Relaxed structures: GaTaO4

The amount of Ir in GaTaO4 was varied, by putting it in place of one Ga atom in cells of 48 and 24 atoms. In each cell the atoms and the lattice relaxed.

Ir substituting for Ga in GaTaO4 (P2/c), 12.5% Ir, relaxed in HSE06:
{"group": "C2", "cell": {"a": 13.51, "b": 11.181, "c": 9.172, "beta": 132.38}, "sites": [["Ga", "2a", 0, 0.9569, 0], ["Ga", "2b", 0, 0.4561, 0.5], ["Ga", "2b", 0, 0.9553, 0.5], ["Ga", "4c", 0.2455, 0.7925, 0.7448], ["Ga", "4c", 0.2498, 0.7954, 0.2502], ["Ir", "2a", 0, 0.4464, 0], ["O", "4c", 0.083, 0.8168, 0.4684], ["O", "4c", 0.0839, 0.0686, 0.4473], ["O", "4c", 0.0849, 0.3179, 0.47], ["O", "4c", 0.085, 0.5673, 0.4475], ["O", "4c", 0.0852, 0.8189, 0.9712], ["O", "4c", 0.0854, 0.0685, 0.949], ["O", "4c", 0.0872, 0.5711, 0.9504], ["O", "4c", 0.0891, 0.3152, 0.974], ["O", "4c", 0.1638, 0.9329, 0.7788], ["O", "4c", 0.1645, 0.6818, 0.8013], ["O", "4c", 0.1646, 0.9334, 0.279], ["O", "4c", 0.1647, 0.1828, 0.3018], ["O", "4c", 0.1648, 0.1828, 0.8008], ["O", "4c", 0.1649, 0.4327, 0.7794], ["O", "4c", 0.1651, 0.6829, 0.3017], ["O", "4c", 0.1724, 0.4318, 0.2864], ["Ta", "4c", 0.0002, 0.2127, 0.2525], ["Ta", "4c", 0.0009, 0.7144, 0.7531], ["Ta", "4c", 0.2498, 0.037, 0.4988], ["Ta", "4c", 0.2499, 0.0353, 0.9994]]}

Ir substituting for Ga in GaTaO4 (P2/c), 12.5% Ir, relaxed in PBEsol:
{"group": "C2", "cell": {"a": 13.493, "b": 11.193, "c": 9.158, "beta": 132.24}, "sites": [["Ga", "2a", 0, 0.9566, 0], ["Ga", "2b", 0, 0.4558, 0.5], ["Ga", "2b", 0, 0.955, 0.5], ["Ga", "4c", 0.2448, 0.7922, 0.7443], ["Ga", "4c", 0.25, 0.796, 0.2504], ["Ir", "2a", 0, 0.446, 0], ["O", "4c", 0.0832, 0.8172, 0.4681], ["O", "4c", 0.0834, 0.069, 0.4477], ["O", "4c", 0.0848, 0.5678, 0.4479], ["O", "4c", 0.085, 0.3185, 0.4694], ["O", "4c", 0.0854, 0.8193, 0.971], ["O", "4c", 0.0856, 0.069, 0.9499], ["O", "4c", 0.0859, 0.571, 0.9511], ["O", "4c", 0.0893, 0.3154, 0.9749], ["O", "4c", 0.1635, 0.9324, 0.7788], ["O", "4c", 0.1643, 0.681, 0.8011], ["O", "4c", 0.1643, 0.933, 0.2795], ["O", "4c", 0.1646, 0.4324, 0.7798], ["O", "4c", 0.1652, 0.1825, 0.3018], ["O", "4c", 0.1653, 0.1826, 0.8007], ["O", "4c", 0.1655, 0.6824, 0.3009], ["O", "4c", 0.1713, 0.4323, 0.2842], ["Ta", "4c", 0.0002, 0.2121, 0.2521], ["Ta", "4c", 0.0006, 0.7138, 0.7533], ["Ta", "4c", 0.2498, 0.0375, 0.4991], ["Ta", "4c", 0.25, 0.5358, 0.0011]]}

Ir substituting for Ga in GaTaO4 (P2/c), 12.5% Ir, relaxed in r2SCAN:
{"group": "C2", "cell": {"a": 13.499, "b": 11.193, "c": 9.165, "beta": 132.27}, "sites": [["Ga", "2a", 0, 0.9567, 0], ["Ga", "2b", 0, 0.4559, 0.5], ["Ga", "2b", 0, 0.9552, 0.5], ["Ga", "4c", 0.2452, 0.7924, 0.7444], ["Ga", "4c", 0.2498, 0.7956, 0.2502], ["Ir", "2a", 0, 0.4463, 0], ["O", "4c", 0.0832, 0.8173, 0.4684], ["O", "4c", 0.0835, 0.0686, 0.4477], ["O", "4c", 0.0847, 0.5673, 0.4478], ["O", "4c", 0.0852, 0.3184, 0.47], ["O", "4c", 0.0852, 0.0685, 0.9496], ["O", "4c", 0.0855, 0.8194, 0.9713], ["O", "4c", 0.0871, 0.5716, 0.951], ["O", "4c", 0.09, 0.3149, 0.9748], ["O", "4c", 0.1635, 0.9325, 0.7786], ["O", "4c", 0.1643, 0.933, 0.279], ["O", "4c", 0.1646, 0.4323, 0.7793], ["O", "4c", 0.1646, 0.6817, 0.8007], ["O", "4c", 0.165, 0.1829, 0.8002], ["O", "4c", 0.1651, 0.1829, 0.3016], ["O", "4c", 0.1652, 0.6829, 0.3008], ["O", "4c", 0.1726, 0.4315, 0.2865], ["Ta", "4c", 0.0002, 0.2126, 0.2527], ["Ta", "4c", 0.001, 0.7146, 0.7533], ["Ta", "4c", 0.2497, 0.0351, 0.9992], ["Ta", "4c", 0.2498, 0.0371, 0.4985]]}

Ir substituting for Ga in GaTaO4 (P2/c), 12.5% Ir, relaxed in r2SCAN+rVV10:
{"group": "C2", "cell": {"a": 13.455, "b": 11.163, "c": 9.14, "beta": 132.2}, "sites": [["Ga", "2a", 0, 0.9568, 0], ["Ga", "2b", 0, 0.4561, 0.5], ["Ga", "2b", 0, 0.9554, 0.5], ["Ga", "4c", 0.245, 0.7922, 0.7443], ["Ga", "4c", 0.2498, 0.7955, 0.2502], ["Ir", "2a", 0, 0.4464, 0], ["O", "4c", 0.0834, 0.0689, 0.448], ["O", "4c", 0.0834, 0.8177, 0.4685], ["O", "4c", 0.0845, 0.5677, 0.4481], ["O", "4c", 0.0852, 0.0688, 0.95], ["O", "4c", 0.0855, 0.319, 0.4701], ["O", "4c", 0.0859, 0.82, 0.9715], ["O", "4c", 0.0871, 0.572, 0.9516], ["O", "4c", 0.0906, 0.315, 0.9753], ["O", "4c", 0.1632, 0.932, 0.7784], ["O", "4c", 0.164, 0.9326, 0.2788], ["O", "4c", 0.1641, 0.4318, 0.7791], ["O", "4c", 0.1646, 0.6812, 0.8004], ["O", "4c", 0.1651, 0.1826, 0.3012], ["O", "4c", 0.1651, 0.1825, 0.7998], ["O", "4c", 0.1653, 0.6825, 0.3005], ["O", "4c", 0.1725, 0.4312, 0.2863], ["Ta", "4c", 0.0002, 0.2129, 0.2526], ["Ta", "4c", 0.001, 0.7149, 0.7534], ["Ta", "4c", 0.2497, 0.0348, 0.9992], ["Ta", "4c", 0.2498, 0.0369, 0.4985]]}

Ir substituting for Ga in GaTaO4 (P2/c), 25% Ir, relaxed in HSE06:
24
Lattice="-4.5325 0 -5.0207 4.6113 0 -5.0119 -4.5719 -5.6095 -0.0044" pbc="T T T"
Ta -2.217 -3.778 -8.781
Ga 0.074 -0.911 -8.824
O -3.47 -4.966 -8
O -3.258 -2.158 -7.918
O -0.99 -0.673 -7.165
O -1.202 -3.449 -7.116
Ir -4.523 -4.807 -6.275
Ta -2.242 -1.825 -6.253
O -3.283 -3.399 -5.398
O 1.301 -3.449 -5.425
O 1.089 -0.673 -5.376
O -3.477 -0.634 -5.443
O -1.021 -4.953 -4.628
O -5.787 -2.158 -4.631
O -1.211 -2.148 -4.615
O -5.575 -4.966 -4.55
Ta -2.256 -3.808 -3.764
Ga 0.024 -0.911 -3.717
O -3.491 -4.953 -2.901
O -3.301 -2.148 -2.914
O -1.229 -3.399 -2.131
O -1.036 -0.634 -2.086
Ga -4.562 -4.695 -1.258
Ta -2.271 -1.825 -1.276

Ir substituting for Ga in GaTaO4 (P2/c), 25% Ir, relaxed in PBEsol:
24
Lattice="-4.5095 0 -5.0232 4.6009 0 -5.0262 -4.5552 -5.6181 0.0015" pbc="T T T"
Ta -2.198 -3.775 -8.792
Ga 0.086 -0.909 -8.848
O -3.455 -4.968 -7.998
O -3.241 -2.166 -7.928
O -0.97 -0.672 -7.179
O -1.178 -3.45 -7.124
Ir -4.498 -4.818 -6.279
Ta -2.218 -1.836 -6.259
O -3.28 -3.405 -5.414
O 1.293 -3.45 -5.438
O 1.084 -0.672 -5.383
O -3.447 -0.626 -5.446
O -5.542 -4.968 -4.561
O -1.019 -4.965 -4.638
O -5.755 -2.166 -4.631
O -1.196 -2.157 -4.615
Ta -2.243 -3.807 -3.768
Ga 0.028 -0.909 -3.713
O -3.468 -4.965 -2.897
O -3.29 -2.157 -2.921
O -1.206 -3.405 -2.122
O -1.039 -0.626 -2.09
Ga -4.544 -4.709 -1.255
Ta -2.269 -1.836 -1.276

Ir substituting for Ga in GaTaO4 (P2/c), 25% Ir, relaxed in r2SCAN:
24
Lattice="-4.5212 0 -5.0255 4.6089 0 -5.0249 -4.565 -5.62 -0.0003" pbc="T T T"
Ta -2.206 -3.78 -8.794
Ga 0.083 -0.911 -8.847
O -3.459 -4.978 -8.014
O -3.253 -2.163 -7.928
O -0.981 -0.678 -7.188
O -1.188 -3.457 -7.123
Ir -4.51 -4.818 -6.282
Ta -2.228 -1.828 -6.259
O 1.298 -3.457 -5.44
O -3.281 -3.4 -5.405
O 1.091 -0.678 -5.375
O -3.463 -0.628 -5.449
O -1.019 -4.966 -4.639
O -5.767 -2.163 -4.635
O -1.198 -2.15 -4.618
O -5.561 -4.978 -4.549
Ta -2.25 -3.816 -3.769
Ga 0.026 -0.911 -3.716
O -3.48 -4.966 -2.899
O -3.301 -2.15 -2.92
O -1.218 -3.4 -2.133
O -1.036 -0.628 -2.089
Ga -4.554 -4.707 -1.257
Ta -2.271 -1.828 -1.279

Ir substituting for Ga in GaTaO4 (P2/c), 25% Ir, relaxed in r2SCAN+rVV10:
24
Lattice="-4.5018 0 -5.0117 4.5974 0 -5.0185 -4.5496 -5.6066 0.0034" pbc="T T T"
Ta -2.191 -3.771 -8.775
Ga 0.091 -0.91 -8.831
O -3.441 -4.969 -7.994
O -3.24 -2.162 -7.909
O -0.973 -0.675 -7.178
O -1.174 -3.445 -7.106
Ir -4.49 -4.806 -6.265
Ta -2.214 -1.821 -6.245
O -3.272 -3.387 -5.391
O 1.294 -3.445 -5.432
O 1.092 -0.675 -5.359
O -3.444 -0.62 -5.433
O -1.014 -4.96 -4.633
O -5.739 -2.162 -4.622
O -1.186 -2.149 -4.606
O -5.538 -4.969 -4.537
Ta -2.239 -3.81 -3.76
Ga 0.029 -0.91 -3.706
O -3.463 -4.96 -2.886
O -3.292 -2.149 -2.913
O -1.206 -3.387 -2.128
O -1.034 -0.62 -2.087
Ga -4.538 -4.695 -1.25
Ta -2.264 -1.821 -1.275
